Relaxed surfaces of DyRh4B4 (P42/nmc)

Miller indices refer to the conventional cell with roughly a = 5.3 Å, c = 7.5 Å. A slab's termination, or an adsorbate's site, needn't be the most stable one. Unless it was free, the lattice is the bulk crystal's, which may come from another functional.

A (001) slab (16 B, 4 Dy and 16 Rh atoms), relaxed in RPBE:
36
Lattice="7.5763 0 0 0 7.5763 0 0 0 22.8331" pbc="T T F"
Dy 3.788 5.682 7.963
B 2.592 0.552 8.779
B 4.984 3.236 8.779
B 6.234 4.486 8.779
B 1.342 6.878 8.779
Rh 4.696 0.939 8.903
Rh 2.88 2.849 8.903
Rh 0.955 4.774 8.903
Rh 6.621 6.59 8.903
B 6.372 0.69 10.208
Rh 0.942 0.952 10.199
Rh 6.635 2.836 10.199
B 1.204 3.098 10.208
B 2.534 4.428 10.467
Rh 4.734 4.736 10.509
Rh 2.842 6.628 10.509
B 5.043 6.937 10.467
Dy 3.788 1.894 11.417
Dy 0 5.682 11.417
Rh 6.63 0.948 12.324
Rh 0.946 2.84 12.324
B 1.255 0.64 12.366
B 6.322 3.149 12.366
B 4.992 4.478 12.625
Rh 2.847 4.741 12.634
Rh 4.73 6.624 12.634
B 2.584 6.887 12.625
Rh 2.833 0.986 13.93
Rh 4.743 2.802 13.93
Rh 6.668 4.727 13.93
Rh 0.908 6.637 13.93
B 5.13 0.698 14.054
B 2.446 3.09 14.054
B 1.196 4.34 14.054
B 6.38 7.024 14.054
Dy 0 1.894 14.87

A (001) slab with H added as an adsorbate (16 B, 4 Dy, 1 H and 16 Rh atoms), relaxed in RPBE with the first 19 atoms held:
37
Lattice="7.5763 0 0 0 7.5763 0 0 0 22.8331" pbc="T T F"
Dy 3.788 5.682 6.713
B 2.592 0.552 7.529
B 4.984 3.236 7.529
B 6.234 4.486 7.529
B 1.342 6.878 7.529
Rh 4.696 0.939 7.653
Rh 2.88 2.849 7.653
Rh 0.955 4.774 7.653
Rh 6.621 6.59 7.653
Rh 0.942 0.952 8.949
Rh 6.635 2.836 8.949
B 6.372 0.69 8.958
B 1.204 3.098 8.958
B 2.534 4.428 9.217
B 5.043 6.937 9.217
Rh 4.734 4.736 9.259
Rh 2.842 6.628 9.259
Dy 3.788 1.894 10.167
Dy 0 5.682 10.167
B 1.252 0.638 11.111
Rh 6.623 0.941 11.069
Rh 0.939 2.833 11.142
B 6.32 3.146 11.111
B 4.993 4.476 11.371
Rh 2.841 4.735 11.38
Rh 4.719 6.613 11.387
B 2.582 6.887 11.371
Rh 2.851 0.969 12.683
Rh 4.763 2.781 12.665
Rh 6.651 4.746 12.683
Rh 0.887 6.657 12.665
B 5.115 0.667 12.829
B 2.496 3.079 12.795
B 1.185 4.39 12.795
B 6.35 7.009 12.829
Dy 7.505 1.823 13.612
H 1.795 3.689 13.852

A (001) slab with H added as an adsorbate (16 B, 4 Dy, 1 H and 16 Rh atoms), relaxed in RPBE with the first 19 atoms held:
37
Lattice="7.5763 0 0 0 7.5763 0 0 0 22.8331" pbc="T T F"
Dy 3.788 5.682 6.713
B 2.592 0.552 7.529
B 4.984 3.236 7.529
B 6.234 4.486 7.529
B 1.342 6.878 7.529
Rh 4.696 0.939 7.653
Rh 2.88 2.849 7.653
Rh 0.955 4.774 7.653
Rh 6.621 6.59 7.653
Rh 0.942 0.952 8.949
Rh 6.635 2.836 8.949
B 6.372 0.69 8.958
B 1.204 3.098 8.958
B 2.534 4.428 9.217
B 5.043 6.937 9.217
Rh 4.734 4.736 9.259
Rh 2.842 6.628 9.259
Dy 3.788 1.894 10.167
Dy 0 5.682 10.167
B 1.254 0.641 11.102
Rh 6.622 0.962 11.084
Rh 0.932 2.848 11.084
B 6.314 3.157 11.133
B 4.993 4.477 11.427
Rh 2.844 4.749 11.382
Rh 4.721 6.626 11.382
B 2.585 6.885 11.374
Rh 2.822 1.005 12.641
Rh 0.89 6.648 12.642
B 5.101 0.732 12.78
Rh 4.699 2.839 12.799
B 2.438 3.109 12.787
B 1.162 4.369 12.781
Rh 6.631 4.772 12.799
B 6.362 7.031 12.786
Dy 0.029 1.866 13.648
H 5.957 3.513 13.918

A (001) slab with H added as an adsorbate (16 B, 4 Dy, 1 H and 16 Rh atoms), relaxed in RPBE with the first 19 atoms held:
37
Lattice="7.5763 0 0 0 7.5763 0 0 0 22.8331" pbc="T T F"
Dy 3.788 5.682 6.713
B 2.592 0.552 7.529
B 4.984 3.236 7.529
B 6.234 4.486 7.529
B 1.342 6.878 7.529
Rh 4.696 0.939 7.653
Rh 2.88 2.849 7.653
Rh 0.955 4.774 7.653
Rh 6.621 6.59 7.653
Rh 0.942 0.952 8.949
Rh 6.635 2.836 8.949
B 6.372 0.69 8.958
B 1.204 3.098 8.958
B 2.534 4.428 9.217
B 5.043 6.937 9.217
Rh 4.734 4.736 9.259
Rh 2.842 6.628 9.259
Dy 3.788 1.894 10.167
Dy 0 5.682 10.167
B 1.25 0.631 11.111
Rh 6.635 0.948 11.077
Rh 0.958 2.83 11.136
B 6.322 3.146 11.106
B 4.999 4.489 11.364
Rh 2.849 4.731 11.408
Rh 4.723 6.624 11.378
B 2.591 6.894 11.369
Rh 2.899 0.943 12.71
Rh 4.795 2.784 12.664
B 2.581 2.995 12.652
Rh 6.633 4.771 12.668
Rh 0.887 6.68 12.654
B 6.351 7.017 12.825
B 5.131 0.672 12.851
B 1.183 4.345 12.867
Dy 7.562 1.853 13.621
H 1.386 3.885 14.034

A (001) slab with CH3 added as an adsorbate (16 B, 1 C, 4 Dy, 3 H and 16 Rh atoms), relaxed in RPBE with the first 19 atoms held:
40
Lattice="7.5763 0 0 0 7.5763 0 0 0 22.8331" pbc="T T F"
Dy 3.788 5.682 6.713
B 2.592 0.552 7.529
B 4.984 3.236 7.529
B 6.234 4.486 7.529
B 1.342 6.878 7.529
Rh 4.696 0.939 7.653
Rh 2.88 2.849 7.653
Rh 0.955 4.774 7.653
Rh 6.621 6.59 7.653
Rh 0.942 0.952 8.949
Rh 6.635 2.836 8.949
B 6.372 0.69 8.958
B 1.204 3.098 8.958
B 2.534 4.428 9.217
B 5.043 6.937 9.217
Rh 4.734 4.736 9.259
Rh 2.842 6.628 9.259
Dy 3.788 1.894 10.167
Dy 0 5.682 10.167
B 1.26 0.634 11.093
Rh 0.948 2.843 11.056
B 6.331 3.144 11.109
Rh 6.631 0.953 11.196
B 4.985 4.463 11.359
Rh 2.853 4.75 11.375
Rh 4.733 6.638 11.43
B 2.594 6.881 11.364
B 4.934 0.834 12.574
Rh 6.677 4.698 12.642
Rh 0.919 6.623 12.635
Rh 2.764 1.015 12.668
Rh 4.657 2.863 12.714
B 2.428 3.131 12.85
B 1.215 4.359 12.809
B 6.346 7.008 13.033
Dy 0.029 2.027 13.638
C 6.208 7.256 14.693
H 5.335 6.683 15.042
H 5.969 0.709 15.061
H 7.078 6.88 15.256

A (001) slab with CH3 added as an adsorbate (16 B, 1 C, 4 Dy, 3 H and 16 Rh atoms), relaxed in RPBE with the first 19 atoms held:
40
Lattice="7.5763 0 0 0 7.5763 0 0 0 22.8331" pbc="T T F"
Dy 3.788 5.682 6.713
B 2.592 0.552 7.529
B 4.984 3.236 7.529
B 6.234 4.486 7.529
B 1.342 6.878 7.529
Rh 4.696 0.939 7.653
Rh 2.88 2.849 7.653
Rh 0.955 4.774 7.653
Rh 6.621 6.59 7.653
Rh 0.942 0.952 8.949
Rh 6.635 2.836 8.949
B 6.372 0.69 8.958
B 1.204 3.098 8.958
B 2.534 4.428 9.217
B 5.043 6.937 9.217
Rh 4.734 4.736 9.259
Rh 2.842 6.628 9.259
Dy 3.788 1.894 10.167
Dy 0 5.682 10.167
B 1.257 0.637 11.096
Rh 6.635 0.953 11.079
Rh 0.94 2.834 11.081
B 6.319 3.152 11.096
B 4.997 4.472 11.361
Rh 2.847 4.742 11.371
Rh 4.727 6.622 11.371
B 2.577 6.892 11.362
B 5.102 0.709 12.724
Rh 2.829 0.983 12.675
Rh 4.743 2.806 12.675
B 2.471 3.08 12.726
B 1.185 4.367 12.726
Rh 6.664 4.725 12.675
Rh 0.91 6.639 12.675
B 6.39 6.999 12.724
Dy 7.566 1.897 13.914
C 7.517 1.9 16.262
H 6.786 2.636 16.647
H 7.22 0.91 16.657
H 0.922 2.151 16.706
